Relaxed surfaces of N3LaCa (P4/nmm)

Miller indices refer to the conventional cell with roughly a = 3.7 Å, c = 11.3 Å. A slab's termination, or an adsorbate's site, needn't be the most stable one. Unless it was free, the lattice is the bulk crystal's, which may come from another functional.

A (001) slab (4 Ca, 4 La and 12 N atoms), relaxed in r2SCAN with the first 10 atoms held:
20
Lattice="3.6707 0 0 0 3.6707 0 0 0 36.2897" pbc="T T F"
N 0.918 0.918 13.002
Ca 2.753 2.753 13.331
N 0.918 0.918 14.261
N 2.753 2.753 15.599
Ca 0.918 0.918 16.53
N 2.753 2.753 16.858
La 2.753 2.753 19.431
N 0.918 0.918 19.508
La 0.918 0.918 22.041
N 2.753 2.753 21.964
La 2.753 2.753 7.791
N 0.918 0.918 7.968
N 2.753 2.753 10.215
La 0.918 0.918 10.374
N 0.918 0.918 24.607
Ca 2.753 2.753 25.062
N 0.918 0.918 25.87
N 2.753 2.753 27.384
Ca 0.918 0.918 28.061
N 2.753 2.753 28.643

A (110) slab (16 Ca, 16 La and 48 N atoms), relaxed in r2SCAN:
80
Lattice="5.1911 0 0 0 23.2228 0 0 0 23.4267" pbc="T T F"
La 0 1.259 7.845
N 0 5.141 7.822
N 2.596 6.471 7.822
La 2.596 10.352 7.845
La 0 12.871 7.845
N 0 16.752 7.822
N 2.596 18.082 7.822
La 2.596 21.964 7.845
N 0 3.896 7.906
N 2.596 7.715 7.907
N 0 15.508 7.907
N 2.596 19.326 7.906
N 2.596 1.246 8.003
Ca 2.596 4.173 7.979
Ca 0 7.438 7.979
N 0 10.365 8.003
N 2.596 12.858 8.003
Ca 2.596 15.785 7.979
Ca 0 19.049 7.979
N 0 21.976 8.003
N 0 1.246 10.238
N 2.596 10.366 10.238
N 0 12.857 10.238
N 2.596 21.977 10.238
La 2.596 1.317 10.39
Ca 0 4.213 10.412
N 2.596 5.137 10.401
N 0 6.475 10.401
Ca 2.596 7.399 10.412
La 0 10.294 10.39
La 2.596 12.929 10.39
Ca 0 15.824 10.412
N 2.596 16.748 10.401
N 0 18.086 10.401
Ca 2.596 19.01 10.412
La 0 21.905 10.39
N 2.596 3.871 10.453
N 0 7.74 10.453
N 2.596 15.483 10.453
N 0 19.351 10.453
La 0 1.317 13.037
N 0 3.871 12.974
Ca 2.596 4.213 13.015
N 0 5.137 13.026
N 2.596 6.475 13.026
Ca 0 7.399 13.015
N 2.596 7.74 12.974
La 2.596 10.294 13.037
La 0 12.929 13.037
N 0 15.483 12.974
Ca 2.596 15.824 13.015
N 0 16.748 13.026
N 2.596 18.086 13.026
Ca 0 19.01 13.015
N 2.596 19.351 12.974
La 2.596 21.905 13.037
N 2.596 1.246 13.188
N 0 10.366 13.188
N 2.596 12.857 13.188
N 0 21.977 13.188
N 0 1.246 15.423
Ca 0 4.173 15.448
Ca 2.596 7.438 15.448
N 2.596 10.365 15.423
N 0 12.858 15.423
Ca 0 15.785 15.448
Ca 2.596 19.049 15.448
N 2.596 21.976 15.423
N 2.596 3.896 15.52
N 0 7.715 15.52
N 2.596 15.508 15.52
N 0 19.326 15.52
La 2.596 1.259 15.582
N 2.596 5.141 15.605
N 0 6.471 15.605
La 0 10.352 15.582
La 2.596 12.871 15.582
N 2.596 16.752 15.605
N 0 18.082 15.605
La 0 21.964 15.582

A (111) slab (20 Ca, 20 La and 60 N atoms), relaxed in r2SCAN:
100
Lattice="5.1911 0 0 0 23.796 0 0 0 28.0134" pbc="T T F"
N 2.596 7.044 7.799
N 0 18.942 7.799
N 2.596 8.275 8.036
N 0 20.173 8.036
Ca 0 8.263 8.056
Ca 2.596 20.161 8.056
La 2.596 10.679 8.712
La 0 22.577 8.712
N 0 10.5 8.797
N 2.596 22.398 8.797
La 2.596 1.124 9.376
La 0 13.022 9.376
N 0 1.205 9.515
N 2.596 13.102 9.515
N 2.596 3.561 10.081
Ca 0 3.771 10.059
N 2.596 4.79 10.132
N 0 15.459 10.081
Ca 2.596 15.669 10.058
N 0 16.688 10.131
N 0 6.102 10.226
N 2.596 18 10.225
Ca 2.596 7.051 10.322
Ca 0 18.949 10.322
N 0 7.361 10.4
N 2.596 19.259 10.4
N 2.596 10.035 11.08
N 0 21.933 11.08
La 0 9.855 11.165
La 2.596 21.753 11.165
N 2.596 0.512 11.692
N 0 12.41 11.692
La 0 0.534 11.867
La 2.596 12.431 11.867
N 0 2.976 12.601
Ca 2.596 3.266 12.594
N 0 4.228 12.573
N 2.596 14.874 12.601
Ca 0 15.164 12.594
N 2.596 16.126 12.573
N 2.596 5.533 12.847
Ca 0 6.46 12.825
N 0 17.431 12.847
Ca 2.596 18.358 12.825
N 2.596 6.79 12.961
N 0 18.688 12.961
La 2.596 9.229 13.645
La 0 21.127 13.645
N 0 9.37 13.665
N 2.596 21.268 13.665
N 2.596 11.594 14.348
N 0 23.492 14.348
La 0 11.735 14.368
La 2.596 23.633 14.368
N 2.596 2.277 15.053
N 0 14.175 15.053
Ca 0 2.607 15.189
N 2.596 3.534 15.167
Ca 2.596 14.505 15.189
N 0 15.432 15.167
N 0 4.839 15.441
Ca 2.596 5.801 15.419
N 0 6.091 15.412
N 2.596 16.737 15.441
Ca 0 17.699 15.419
N 2.596 17.989 15.412
La 0 8.533 16.147
La 2.596 20.431 16.147
N 2.596 8.555 16.322
N 0 20.453 16.322
La 2.596 11.11 16.848
La 0 23.008 16.848
N 0 10.93 16.933
N 2.596 22.828 16.933
N 0 1.706 17.613
N 2.596 13.604 17.613
Ca 2.596 2.016 17.692
Ca 0 13.914 17.692
N 0 2.965 17.788
N 2.596 14.863 17.788
N 2.596 4.276 17.882
N 2.596 5.506 17.932
N 0 16.174 17.882
N 0 17.404 17.932
Ca 0 5.295 17.955
Ca 2.596 17.193 17.955
N 0 7.862 18.498
N 2.596 19.76 18.498
La 2.596 7.943 18.638
La 0 19.841 18.638
N 2.596 10.465 19.216
N 0 22.363 19.216
La 0 10.286 19.302
La 2.596 22.184 19.302
Ca 0 0.804 19.957
N 2.596 0.792 19.978
N 0 12.69 19.978
Ca 2.596 12.702 19.957
N 2.596 2.023 20.214
N 0 13.921 20.214

A (210) slab (28 Ca, 28 La and 84 N atoms), relaxed in r2SCAN:
140
Lattice="8.2079 0 0 0 23.2228 0 0 0 26.3103" pbc="T T F"
N 0.624 3.84 7.668
N 0.601 5.06 7.697
N 0.624 15.452 7.669
N 0.601 16.671 7.697
La 0.702 0.97 7.753
La 0.702 12.582 7.753
Ca 0.753 7.359 8.121
N 0.755 10.192 8.087
Ca 0.753 18.971 8.121
N 0.755 21.803 8.087
N 2.805 1.082 8.706
Ca 2.868 4.078 8.668
N 2.985 6.328 8.691
N 2.805 12.694 8.706
Ca 2.868 15.689 8.668
N 2.985 17.939 8.692
La 2.995 10.114 8.78
La 2.995 21.725 8.78
N 3.003 7.568 8.928
N 3.003 19.179 8.928
N 5.27 3.746 9.387
N 5.27 15.358 9.387
La 5.281 1.156 9.462
N 5.349 4.986 9.469
La 5.281 12.768 9.463
N 5.349 16.598 9.469
Ca 5.332 7.224 9.748
N 5.298 10.347 9.749
Ca 5.332 18.836 9.749
N 5.298 21.958 9.749
N 7.891 1.187 9.851
Ca 7.747 4.064 9.919
N 7.891 12.798 9.851
Ca 7.747 15.675 9.92
N 7.802 6.338 10.134
La 7.767 10.171 10.134
N 7.802 17.949 10.135
La 7.767 21.782 10.134
N 7.826 7.597 10.335
N 7.826 19.208 10.336
La 2.004 1.242 11.047
N 2.011 3.816 10.984
La 2.004 12.853 11.047
N 2.011 15.427 10.985
N 2.072 5.072 11.1
N 2.072 16.683 11.101
N 2.101 10.241 11.17
N 2.101 21.852 11.17
Ca 2.101 7.365 11.287
Ca 2.101 18.977 11.287
N 4.572 1.242 11.716
N 4.572 12.854 11.716
Ca 4.517 4.134 11.774
Ca 4.517 15.746 11.775
N 4.545 6.417 11.955
La 4.581 10.25 12
N 4.545 18.028 11.956
La 4.581 21.861 12
N 4.567 7.67 12.128
N 4.567 19.281 12.129
N 6.971 3.871 12.565
N 6.971 15.483 12.566
N 6.998 5.113 12.742
N 6.998 16.724 12.742
La 6.986 1.299 12.789
La 6.986 12.91 12.789
Ca 7.026 7.369 12.924
N 7.017 10.447 12.857
Ca 7.026 18.981 12.925
N 7.017 22.058 12.858
Ca 1.182 4.242 13.386
Ca 1.182 15.854 13.386
N 1.191 1.165 13.453
La 1.222 10.313 13.521
N 1.191 12.776 13.453
La 1.222 21.924 13.521
N 1.21 6.499 13.568
N 1.21 18.11 13.569
N 1.237 7.74 13.744
N 1.237 19.352 13.745
N 3.641 3.942 14.182
N 3.641 15.553 14.182
La 3.627 1.361 14.31
La 3.627 12.973 14.311
N 3.663 5.194 14.354
N 3.663 16.806 14.355
Ca 3.691 7.477 14.535
Ca 3.691 19.089 14.536
N 3.636 10.369 14.594
N 3.636 21.981 14.594
Ca 6.107 4.246 15.023
Ca 6.107 15.858 15.023
N 6.107 1.371 15.14
N 6.107 12.982 15.14
N 6.136 6.54 15.21
N 6.136 18.151 15.21
N 6.196 7.795 15.326
La 6.204 10.37 15.263
N 6.196 19.407 15.326
La 6.204 21.981 15.264
N 0.382 4.014 15.974
N 0.382 15.626 15.975
La 0.441 1.441 16.176
N 0.406 5.274 16.176
La 0.441 13.052 16.177
N 0.406 16.885 16.176
Ca 0.461 7.548 16.39
Ca 0.46 19.159 16.391
N 0.317 10.424 16.459
N 0.317 22.036 16.46
N 2.91 1.265 16.561
Ca 2.876 4.386 16.561
N 2.91 12.876 16.562
Ca 2.876 15.998 16.562
N 2.859 6.625 16.841
La 2.927 10.455 16.848
N 2.859 18.237 16.841
La 2.927 22.067 16.848
N 2.938 7.865 16.923
N 2.938 19.477 16.924
N 5.205 4.044 17.382
N 5.205 15.655 17.383
La 5.213 1.498 17.53
La 5.213 13.109 17.53
N 5.223 5.284 17.619
Ca 5.34 7.534 17.642
N 5.403 10.528 17.604
N 5.222 16.895 17.619
Ca 5.34 19.145 17.642
N 5.403 22.141 17.605
N 7.453 1.42 18.223
Ca 7.455 4.252 18.189
N 7.453 13.031 18.223
Ca 7.455 15.864 18.19
N 7.607 6.551 18.613
N 7.584 7.771 18.642
La 7.506 10.641 18.557
N 7.607 18.163 18.614
N 7.583 19.383 18.642
La 7.506 22.253 18.557
